Relaxed surfaces of Cu3NiO6 (Cmmm)

Miller indices refer to the conventional cell with roughly a = 7.0 Å, b = 9.5 Å, c = 3.0 Å. A slab's termination, or an adsorbate's site, needn't be the most stable one. Unless it was free, the lattice is the bulk crystal's, which may come from another functional.

A (021) slab with O2H added as an adsorbate (12 Cu, 1 H, 4 Ni and 26 O atoms, net moment 1.1 μB), relaxed in r2SCAN with the first 20 atoms held:
43
Lattice="6.5887 0 0 -2.7905 5.9686 0 0 0 22.8291" pbc="T T F"
O -0.112 1.694 5.855
O 2.216 5.352 5.855
O 3.654 1.868 6.011
Cu -2.758 5.948 6.411
Cu -1.32 2.875 6.456
Ni 2.103 2.855 6.548
Cu 0.635 5.947 6.456
O 0.338 3.977 6.923
O 1.702 0.55 6.984
O 4.02 4.194 6.984
O 3.735 0.225 8.447
O 5.176 2.49 8.447
O 2.169 2.812 8.445
Cu 2.035 0.795 8.934
Ni 0.606 3.807 8.9
Cu 3.939 3.788 8.934
Cu 5.33 0.801 9.012
O 0.358 1.354 9.538
O -0.918 4.777 9.516
O 2.723 5.07 9.538
O 2.425 1.224 10.727
O 0.822 3.596 10.773
O 4.041 3.36 10.883
Cu 4.038 1.588 11.355
Cu 0.747 1.667 11.367
Ni -0.718 4.545 11.4
Cu 2.711 4.636 11.453
O -2.126 5.696 11.94
O 1.262 5.799 11.9
O 5.632 1.891 12.013
O 1.154 2.44 13.104
O -0.629 4.25 13.334
O 2.883 4.324 13.545
Ni -1.913 5.533 13.838
Cu 1.347 5.583 13.786
Cu -0.547 2.44 13.89
Cu 2.73 2.446 13.924
O 2.575 0.603 14.191
O 6.195 0.719 14.423
O 4.366 2.45 14.837
H 4.363 3.242 15.391
O -1.67 5.024 15.805
O -1.973 5.828 16.682

A (021) slab with CH3 added as an adsorbate (1 C, 12 Cu, 3 H, 4 Ni and 24 O atoms, net moment 0.7 μB), relaxed in r2SCAN with the first 20 atoms held:
44
Lattice="6.5887 0 0 -2.7905 5.9686 0 0 0 22.8291" pbc="T T F"
O -0.112 1.694 5.855
O 2.216 5.352 5.855
O 3.654 1.868 6.011
Cu -2.758 5.948 6.411
Cu -1.32 2.875 6.456
Ni 2.103 2.855 6.548
Cu 0.635 5.947 6.456
O 0.338 3.977 6.923
O 1.702 0.55 6.984
O 4.02 4.194 6.984
O 3.735 0.225 8.447
O 5.176 2.49 8.447
O 2.169 2.812 8.445
Cu 2.035 0.795 8.934
Ni 0.606 3.807 8.9
Cu 3.939 3.788 8.934
Cu 5.33 0.801 9.012
O 0.358 1.354 9.538
O -0.918 4.777 9.516
O 2.723 5.07 9.538
O 3.724 3.288 10.743
O 2.466 0.942 10.838
O 0.911 3.678 10.811
Cu 4.061 1.652 11.336
Cu 0.749 1.654 11.385
Ni -0.624 4.639 11.415
Cu 2.639 4.622 11.405
O -0.965 2.409 11.886
O -2.214 5.567 11.884
O 4.399 0.045 11.984
O 1.146 1.788 13.334
O 2.505 4.129 13.325
O -0.318 4.58 13.373
Cu -0.617 2.449 13.84
Ni -1.964 5.771 13.756
Cu 1.341 5.535 13.914
Cu 2.74 2.422 13.985
O 5.757 0.55 14.375
O 2.97 0.757 14.675
O 4.359 3.068 14.729
C 4.436 2.873 16.141
H 4.473 1.813 16.391
H -1.25 3.375 16.503
H 3.57 3.338 16.621

A (021) slab with CH3 added as an adsorbate (1 C, 12 Cu, 3 H, 4 Ni and 24 O atoms, net moment 1.5 μB), relaxed in r2SCAN with the first 20 atoms held:
44
Lattice="6.5887 0 0 -2.7905 5.9686 0 0 0 22.8291" pbc="T T F"
O -0.112 1.694 5.855
O 2.216 5.352 5.855
O 3.654 1.868 6.011
Cu -2.758 5.948 6.411
Cu -1.32 2.875 6.456
Ni 2.103 2.855 6.548
Cu 0.635 5.947 6.456
O 0.338 3.977 6.923
O 1.702 0.55 6.984
O 4.02 4.194 6.984
O 3.735 0.225 8.447
O 5.176 2.49 8.447
O 2.169 2.812 8.445
Cu 2.035 0.795 8.934
Ni 0.606 3.807 8.9
Cu 3.939 3.788 8.934
Cu 5.33 0.801 9.012
O 0.358 1.354 9.538
O -0.918 4.777 9.516
O 2.723 5.07 9.538
O 2.393 1.123 10.77
O 3.911 3.314 10.803
O 0.869 3.604 10.795
Cu 4.013 1.601 11.341
Cu 0.734 1.611 11.425
Ni -0.612 4.619 11.425
Cu 2.607 4.583 11.362
O -2.203 5.53 11.915
O 1.287 5.859 11.871
O 5.618 2.074 11.987
O 1.152 1.849 13.328
O 2.491 4.117 13.258
O -0.387 4.444 13.366
Ni -2.343 5.034 13.772
Cu -0.61 2.374 13.873
Cu 1.276 5.494 13.871
Cu 2.747 2.462 13.964
O 5.768 0.363 14.357
O 4.366 3.18 14.484
O 2.995 0.81 14.847
C 3.379 0.952 16.212
H 4.395 1.332 16.314
H 2.683 1.628 16.716
H 0.519 5.939 16.69

A (021) slab with F added as an adsorbate (12 Cu, 1 F, 4 Ni and 24 O atoms, net moment 4.2 μB), relaxed in r2SCAN with the first 20 atoms held:
41
Lattice="6.5887 0 0 -2.7905 5.9686 0 0 0 22.8291" pbc="T T F"
O -0.112 1.694 5.855
O 2.216 5.352 5.855
O 3.654 1.868 6.011
Cu -2.758 5.948 6.411
Cu -1.32 2.875 6.456
Ni 2.103 2.855 6.548
Cu 0.635 5.947 6.456
O 0.338 3.977 6.923
O 1.702 0.55 6.984
O 4.02 4.194 6.984
O 3.735 0.225 8.447
O 5.176 2.49 8.447
O 2.169 2.812 8.445
Cu 2.035 0.795 8.934
Ni 0.606 3.807 8.9
Cu 3.939 3.788 8.934
Cu 5.33 0.801 9.012
O 0.358 1.354 9.538
O -0.918 4.777 9.516
O 2.723 5.07 9.538
O 2.462 0.948 10.841
O 3.808 3.285 10.762
O 0.889 3.671 10.803
Cu 0.762 1.632 11.405
Cu 4.06 1.635 11.379
Cu 2.619 4.57 11.389
Ni -0.643 4.694 11.4
O -2.256 5.573 11.924
O 4.355 0.004 12.005
O -0.937 2.297 11.958
O 2.427 4.037 13.238
O -0.381 4.69 13.278
O 1.172 1.702 13.35
Ni -1.969 5.603 13.771
Cu -0.654 2.262 13.851
Cu 2.758 2.411 13.925
Cu 1.358 5.512 13.86
O 5.827 0.394 14.328
O 4.388 2.95 14.47
O 3.292 0.908 14.724
F -1.468 5.557 15.459

A (021) slab with Cl added as an adsorbate (1 Cl, 12 Cu, 4 Ni and 24 O atoms, net moment 4.2 μB), relaxed in r2SCAN with the first 20 atoms held:
41
Lattice="6.5887 0 0 -2.7905 5.9686 0 0 0 22.8291" pbc="T T F"
O -0.112 1.694 5.855
O 2.216 5.352 5.855
O 3.654 1.868 6.011
Cu -2.758 5.948 6.411
Cu -1.32 2.875 6.456
Ni 2.103 2.855 6.548
Cu 0.635 5.947 6.456
O 0.338 3.977 6.923
O 1.702 0.55 6.984
O 4.02 4.194 6.984
O 3.735 0.225 8.447
O 5.176 2.49 8.447
O 2.169 2.812 8.445
Cu 2.035 0.795 8.934
Ni 0.606 3.807 8.9
Cu 3.939 3.788 8.934
Cu 5.33 0.801 9.012
O 0.358 1.354 9.538
O -0.918 4.777 9.516
O 2.723 5.07 9.538
O 2.442 1.044 10.793
O 3.886 3.314 10.793
O 0.879 3.633 10.816
Cu 0.761 1.647 11.396
Cu 4.037 1.624 11.376
Ni -0.673 4.621 11.411
Cu 2.629 4.582 11.396
O -2.233 5.614 11.907
O -0.953 2.192 11.967
O 1.409 5.904 11.967
O 1.181 1.836 13.303
O 2.635 4.122 13.303
O -0.478 4.497 13.317
Cu -0.619 2.372 13.843
Ni -2.064 5.506 13.773
Cu 1.387 5.525 13.843
Cu 2.777 2.426 13.922
O 5.829 0.483 14.283
O 3.162 0.832 14.641
O 4.383 2.752 14.641
Cl -1.672 5.257 15.882

A (021) slab (12 Cu, 4 Ni and 24 O atoms, net moment 4 μB), relaxed in r2SCAN with the first 20 atoms held:
40
Lattice="6.5887 0 0 -2.7905 5.9686 0 0 0 22.8291" pbc="T T F"
O -0.112 1.694 5.855
O 2.216 5.352 5.855
O 3.654 1.868 6.011
Cu -2.758 5.948 6.411
Cu -1.32 2.875 6.456
Ni 2.103 2.855 6.548
Cu 0.635 5.947 6.456
O 0.338 3.977 6.923
O 1.702 0.55 6.984
O 4.02 4.194 6.984
O 3.735 0.225 8.447
O 5.176 2.49 8.447
O 2.169 2.812 8.445
Cu 2.035 0.795 8.934
Ni 0.606 3.807 8.9
Cu 3.939 3.788 8.934
Cu 5.33 0.801 9.012
O 0.358 1.354 9.538
O -0.918 4.777 9.516
O 2.723 5.07 9.538
O 2.436 1.055 10.794
O 3.874 3.315 10.794
O 0.88 3.633 10.817
Cu 0.753 1.644 11.396
Cu 4.033 1.627 11.371
Ni -0.661 4.613 11.407
Cu 2.627 4.59 11.396
O -2.22 5.606 11.873
O -0.958 2.191 11.96
O 1.408 5.908 11.96
O 1.134 1.863 13.32
O 2.591 4.152 13.32
O -0.451 4.48 13.328
Ni -2.086 5.52 13.755
Cu -0.663 2.395 13.855
Cu 2.758 2.437 13.945
Cu 1.348 5.554 13.855
O 5.801 0.501 14.347
O 2.949 0.756 14.573
O 4.363 2.977 14.573

A (021) slab with Cl added as an adsorbate (1 Cl, 12 Cu, 4 Ni and 24 O atoms, net moment 1.5 μB), relaxed in r2SCAN with the first 20 atoms held:
41
Lattice="6.5887 0 0 -2.7905 5.9686 0 0 0 22.8291" pbc="T T F"
O -0.112 1.694 5.855
O 2.216 5.352 5.855
O 3.654 1.868 6.011
Cu -2.758 5.948 6.411
Cu -1.32 2.875 6.456
Ni 2.103 2.855 6.548
Cu 0.635 5.947 6.456
O 0.338 3.977 6.923
O 1.702 0.55 6.984
O 4.02 4.194 6.984
O 3.735 0.225 8.447
O 5.176 2.49 8.447
O 2.169 2.812 8.445
Cu 2.035 0.795 8.934
Ni 0.606 3.807 8.9
Cu 3.939 3.788 8.934
Cu 5.33 0.801 9.012
O 0.358 1.354 9.538
O -0.918 4.777 9.516
O 2.723 5.07 9.538
O 2.395 1.131 10.766
O 3.922 3.319 10.804
O 0.867 3.598 10.794
Cu 4.013 1.603 11.341
Cu 0.734 1.606 11.431
Ni -0.615 4.614 11.425
Cu 2.613 4.583 11.359
O -2.196 5.536 11.934
O 1.281 5.852 11.852
O 5.615 2.071 11.991
O 2.503 4.112 13.241
O 1.145 1.852 13.343
O -0.377 4.433 13.353
Ni -2.359 5.053 13.814
Cu 1.244 5.47 13.834
Cu -0.638 2.357 13.873
Cu 2.731 2.471 13.97
O 5.682 0.381 14.309
O 4.356 3.177 14.476
O 3.09 0.845 14.926
Cl 1.756 0.237 15.749

A (021) slab with CO added as an adsorbate (1 C, 12 Cu, 4 Ni and 25 O atoms, net moment 1.5 μB), relaxed in r2SCAN with the first 20 atoms held:
42
Lattice="6.5887 0 0 -2.7905 5.9686 0 0 0 22.8291" pbc="T T F"
O -0.112 1.694 5.855
O 2.216 5.352 5.855
O 3.654 1.868 6.011
Cu -2.758 5.948 6.411
Cu -1.32 2.875 6.456
Ni 2.103 2.855 6.548
Cu 0.635 5.947 6.456
O 0.338 3.977 6.923
O 1.702 0.55 6.984
O 4.02 4.194 6.984
O 3.735 0.225 8.447
O 5.176 2.49 8.447
O 2.169 2.812 8.445
Cu 2.035 0.795 8.934
Ni 0.606 3.807 8.9
Cu 3.939 3.788 8.934
Cu 5.33 0.801 9.012
O 0.358 1.354 9.538
O -0.918 4.777 9.516
O 2.723 5.07 9.538
O 3.747 3.223 10.701
O 2.491 0.88 10.888
O 0.903 3.697 10.853
Cu 0.728 1.627 11.413
Cu 4.066 1.63 11.434
Cu 2.645 4.578 11.39
Ni -0.638 4.729 11.386
O -2.26 5.581 11.763
O -0.966 2.423 12.04
O 4.51 0.051 12.184
O 2.942 3.97 13.238
O -0.432 4.791 13.282
O 1.024 1.512 13.45
Ni -2.244 5.381 13.664
Cu -0.804 1.756 13.81
Cu 2.654 2.276 13.836
Cu 1.24 5.429 13.895
O 5.721 0.085 14.626
O 4.226 2.095 14.592
O 0.733 4.478 15.898
C -0.359 4.529 16.315
O -1.43 4.596 16.74

A (021) slab with CO added as an adsorbate (1 C, 12 Cu, 4 Ni and 25 O atoms, net moment 1.3 μB), relaxed in r2SCAN with the first 20 atoms held:
42
Lattice="6.5887 0 0 -2.7905 5.9686 0 0 0 22.8291" pbc="T T F"
O -0.112 1.694 5.855
O 2.216 5.352 5.855
O 3.654 1.868 6.011
Cu -2.758 5.948 6.411
Cu -1.32 2.875 6.456
Ni 2.103 2.855 6.548
Cu 0.635 5.947 6.456
O 0.338 3.977 6.923
O 1.702 0.55 6.984
O 4.02 4.194 6.984
O 3.735 0.225 8.447
O 5.176 2.49 8.447
O 2.169 2.812 8.445
Cu 2.035 0.795 8.934
Ni 0.606 3.807 8.9
Cu 3.939 3.788 8.934
Cu 5.33 0.801 9.012
O 0.358 1.354 9.538
O -0.918 4.777 9.516
O 2.723 5.07 9.538
O 2.408 1.077 10.788
O 3.844 3.331 10.789
O 0.892 3.625 10.806
Cu 4.025 1.632 11.322
Cu 0.736 1.646 11.399
Ni -0.633 4.597 11.422
Cu 2.618 4.604 11.398
O -0.969 2.218 11.888
O 1.376 5.905 11.886
O -2.206 5.597 11.95
O 1.11 1.877 13.335
O 2.564 4.166 13.334
O -0.394 4.445 13.381
Ni -2.062 5.506 13.801
Cu -0.639 2.433 13.86
Cu 2.773 2.428 13.94
Cu 1.322 5.515 13.861
O 5.731 0.544 14.258
O 2.975 0.75 14.569
O 4.378 2.958 14.566
C -1.826 5.357 15.62
O -1.707 5.281 16.737

A (021) slab with OH added as an adsorbate (12 Cu, 1 H, 4 Ni and 25 O atoms, net moment 1.3 μB), relaxed in r2SCAN with the first 20 atoms held:
42
Lattice="6.5887 0 0 -2.7905 5.9686 0 0 0 22.8291" pbc="T T F"
O -0.112 1.694 5.855
O 2.216 5.352 5.855
O 3.654 1.868 6.011
Cu -2.758 5.948 6.411
Cu -1.32 2.875 6.456
Ni 2.103 2.855 6.548
Cu 0.635 5.947 6.456
O 0.338 3.977 6.923
O 1.702 0.55 6.984
O 4.02 4.194 6.984
O 3.735 0.225 8.447
O 5.176 2.49 8.447
O 2.169 2.812 8.445
Cu 2.035 0.795 8.934
Ni 0.606 3.807 8.9
Cu 3.939 3.788 8.934
Cu 5.33 0.801 9.012
O 0.358 1.354 9.538
O -0.918 4.777 9.516
O 2.723 5.07 9.538
O 2.401 1.078 10.791
O 3.839 3.338 10.791
O 0.891 3.626 10.8
Cu 4.019 1.635 11.311
Cu 0.731 1.641 11.392
Ni -0.63 4.593 11.436
Cu 2.622 4.611 11.393
O -0.969 2.219 11.857
O 1.376 5.906 11.857
O -2.186 5.584 11.978
O 1.083 1.893 13.313
O 2.544 4.188 13.313
O -0.372 4.429 13.385
Cu -0.637 2.432 13.836
Ni -2.065 5.507 13.843
Cu 1.327 5.517 13.835
Cu 2.755 2.44 13.862
O 5.736 0.544 14.253
O 2.954 0.756 14.418
O 4.365 2.973 14.42
O -1.82 5.351 15.601
H -2.56 5.818 16.016
